Relaxed crystal structures

Nb5Ge4 (Pnma), relaxed in r2SCAN:
{"group": "Pnma", "cell": {"a": 6.739, "b": 13.145, "c": 6.806}, "sites": [["Nb", "4c", 0.1719, 0.25, 0.0078], ["Nb", "8d", 0.0186, 0.0866, 0.6755], ["Nb", "8d", 0.1528, 0.6243, 0.8347], ["Ge", "4c", 0.0469, 0.25, 0.3959], ["Ge", "4c", 0.3172, 0.25, 0.6587], ["Ge", "8d", 0.1894, 0.0407, 0.0349]]}

Hf2Nb3Ge4 (Pnma), relaxed in r2SCAN:
{"group": "Pnma", "cell": {"a": 6.803, "b": 13.192, "c": 6.942}, "sites": [["Nb", "4c", 0.1653, 0.25, 0.007], ["Hf", "8d", 0.0116, 0.0911, 0.6751], ["Nb", "8d", 0.1586, 0.6244, 0.8341], ["Ge", "4c", 0.0396, 0.25, 0.388], ["Ge", "4c", 0.3069, 0.25, 0.6505], ["Ge", "8d", 0.1836, 0.0401, 0.0386]]}

Hf2Nb3Si4 (Pnma), relaxed in r2SCAN:
{"group": "Pnma", "cell": {"a": 6.653, "b": 13.008, "c": 6.83}, "sites": [["Nb", "4c", 0.1621, 0.25, 0.0024], ["Hf", "8d", 0.0026, 0.094, 0.6729], ["Nb", "8d", 0.1639, 0.6235, 0.8277], ["Si", "4c", 0.0387, 0.25, 0.3869], ["Si", "4c", 0.2951, 0.25, 0.6384], ["Si", "8d", 0.1707, 0.0384, 0.036]]}

Hf2Nb3Al2Si2 (Pnma), relaxed in r2SCAN:
{"group": "Pnma", "cell": {"a": 6.772, "b": 13.151, "c": 6.954}, "sites": [["Nb", "4c", 0.1575, 0.25, 0.0124], ["Hf", "8d", 0.0019, 0.0874, 0.6746], ["Nb", "8d", 0.1635, 0.6219, 0.828], ["Al", "4c", 0.0356, 0.25, 0.3939], ["Al", "4c", 0.2967, 0.25, 0.6488], ["Si", "8d", 0.1706, 0.0406, 0.0351]]}

Sc2Nb3Al2Si2 (Pnma), relaxed in r2SCAN:
{"group": "Pnma", "cell": {"a": 6.864, "b": 13.221, "c": 7.019}, "sites": [["Nb", "4c", 0.1445, 0.25, 0.0194], ["Sc", "8d", -0.0076, 0.085, 0.6755], ["Nb", "8d", 0.1724, 0.6236, 0.828], ["Al", "4c", 0.0238, 0.25, 0.4002], ["Al", "4c", 0.287, 0.25, 0.6527], ["Si", "8d", 0.1587, 0.0442, 0.031]]}

U2Nb3Al2Si2 (Pnma), relaxed in r2SCAN:
{"group": "Pnma", "cell": {"a": 7.084, "b": 13.323, "c": 7.192}, "sites": [["Nb", "4c", 0.1635, 0.25, 0.0025], ["U", "8d", -0.0037, 0.0831, 0.6631], ["Nb", "8d", 0.1653, 0.6215, 0.8255], ["Al", "4c", 0.0379, 0.25, 0.3769], ["Al", "4c", 0.2984, 0.25, 0.6341], ["Si", "8d", 0.1548, 0.0462, 0.0369]]}

Ti2Nb3Al2Si2 (Pnma), relaxed in r2SCAN:
{"group": "Pnma", "cell": {"a": 6.688, "b": 12.979, "c": 6.825}, "sites": [["Nb", "4c", 0.1519, 0.25, 0.0179], ["Ti", "8d", 0.006, 0.0835, 0.6752], ["Nb", "8d", 0.164, 0.6224, 0.828], ["Al", "4c", 0.033, 0.25, 0.4116], ["Al", "4c", 0.3017, 0.25, 0.6626], ["Si", "8d", 0.1739, 0.0405, 0.031]]}

Hf2Nb3CuSi3 (Pnma), relaxed in r2SCAN:
{"group": "Pnma", "cell": {"a": 6.619, "b": 13.032, "c": 6.875}, "sites": [["Nb", "4c", 0.1637, 0.25, 0.0065], ["Hf", "8d", -0.0007, 0.0937, 0.6748], ["Nb", "8d", 0.1568, 0.6247, 0.8166], ["Si", "4c", 0.0497, 0.25, 0.395], ["Cu", "4c", 0.2872, 0.25, 0.6405], ["Si", "8d", 0.1704, 0.038, 0.0322]]}

Hf2Nb3AlGeSi2 (Pnma), relaxed in r2SCAN:
{"group": "Pnma", "cell": {"a": 6.757, "b": 13.096, "c": 6.913}, "sites": [["Nb", "4c", 0.1574, 0.25, 0.0071], ["Hf", "8d", 0.0023, 0.0895, 0.675], ["Nb", "8d", 0.1639, 0.6214, 0.8274], ["Al", "4c", 0.0352, 0.25, 0.3896], ["Ge", "4c", 0.2944, 0.25, 0.6441], ["Si", "8d", 0.1707, 0.0396, 0.0356]]}

Hf2Nb3AlSi2As (Pnma), relaxed in r2SCAN:
{"group": "Pnma", "cell": {"a": 6.742, "b": 13.123, "c": 6.886}, "sites": [["Nb", "4c", 0.1563, 0.25, 0.0018], ["Hf", "8d", 0.0044, 0.0873, 0.6735], ["Nb", "8d", 0.1636, 0.621, 0.829], ["Al", "4c", 0.0335, 0.25, 0.3869], ["As", "4c", 0.2933, 0.25, 0.6445], ["Si", "8d", 0.1713, 0.0401, 0.0373]]}

Hf2Nb3BeGeSi2 (Pnma), relaxed in PBEsol:
{"group": "Pnma", "cell": {"a": 6.581, "b": 12.863, "c": 6.767}, "sites": [["Nb", "4c", 0.1705, 0.25, 0.0094], ["Hf", "8d", -0.0012, 0.0948, 0.6709], ["Nb", "8d", 0.1572, 0.6266, 0.8186], ["Be", "4c", 0.0468, 0.25, 0.3842], ["Ge", "4c", 0.2892, 0.25, 0.6304], ["Si", "8d", 0.1708, 0.0371, 0.0338]]}

Zr2Nb3AlGeSi2 (Pnma), relaxed in r2SCAN:
{"group": "Pnma", "cell": {"a": 6.795, "b": 13.162, "c": 6.951}, "sites": [["Nb", "4c", 0.1568, 0.25, 0.0076], ["Zr", "8d", 0.0007, 0.0907, 0.6751], ["Nb", "8d", 0.1642, 0.6216, 0.8274], ["Al", "4c", 0.0348, 0.25, 0.3875], ["Ge", "4c", 0.2932, 0.25, 0.6416], ["Si", "8d", 0.1693, 0.0397, 0.0364]]}

Zr2Nb3AlGeSi2 (P21), relaxed in r2SCAN:
{"group": "P2_1", "cell": {"a": 6.917, "b": 6.985, "c": 6.806, "beta": 109.13}, "sites": [["Zr", "2a", 0.3186, 0.1714, 0.1893], ["Zr", "2a", 0.6812, 0.8294, 0.309], ["Nb", "2a", 0.0002, -0.0004, 0.7543], ["Nb", "2a", 0.2543, 0.6797, 0.0073], ["Nb", "2a", 0.7438, 0.322, 0.495], ["Al", "2a", 0.012, 0.1284, 0.3838], ["Ge", "2a", 0.9875, 0.873, 0.1214], ["Si", "2a", 0.4215, 0.5335, 0.3924], ["Si", "2a", 0.5802, 0.4667, 0.1106]]}

Zr2Nb3AlGeSi2 (P41), relaxed in r2SCAN:
{"group": "P4_1", "cell": {"a": 6.959, "c": 12.844}, "sites": [["Zr", "4a", 0.3336, 0.5003, 0.783], ["Zr", "4a", -0.0015, 0.8375, 0.2234], ["Nb", "4a", 0.1501, 0.5007, 0.383], ["Nb", "4a", 1.0007, 0.6536, 0.624], ["Nb", "4a", 0.163, 0.6662, 0.0023], ["Al", "4a", 0.2998, 0.5413, 0.1894], ["Ge", "4a", 0.0382, 0.7989, 0.8171], ["Si", "4a", 0.3651, 0.7896, 0.3261], ["Si", "4a", 0.2943, 0.8632, 0.68]]}
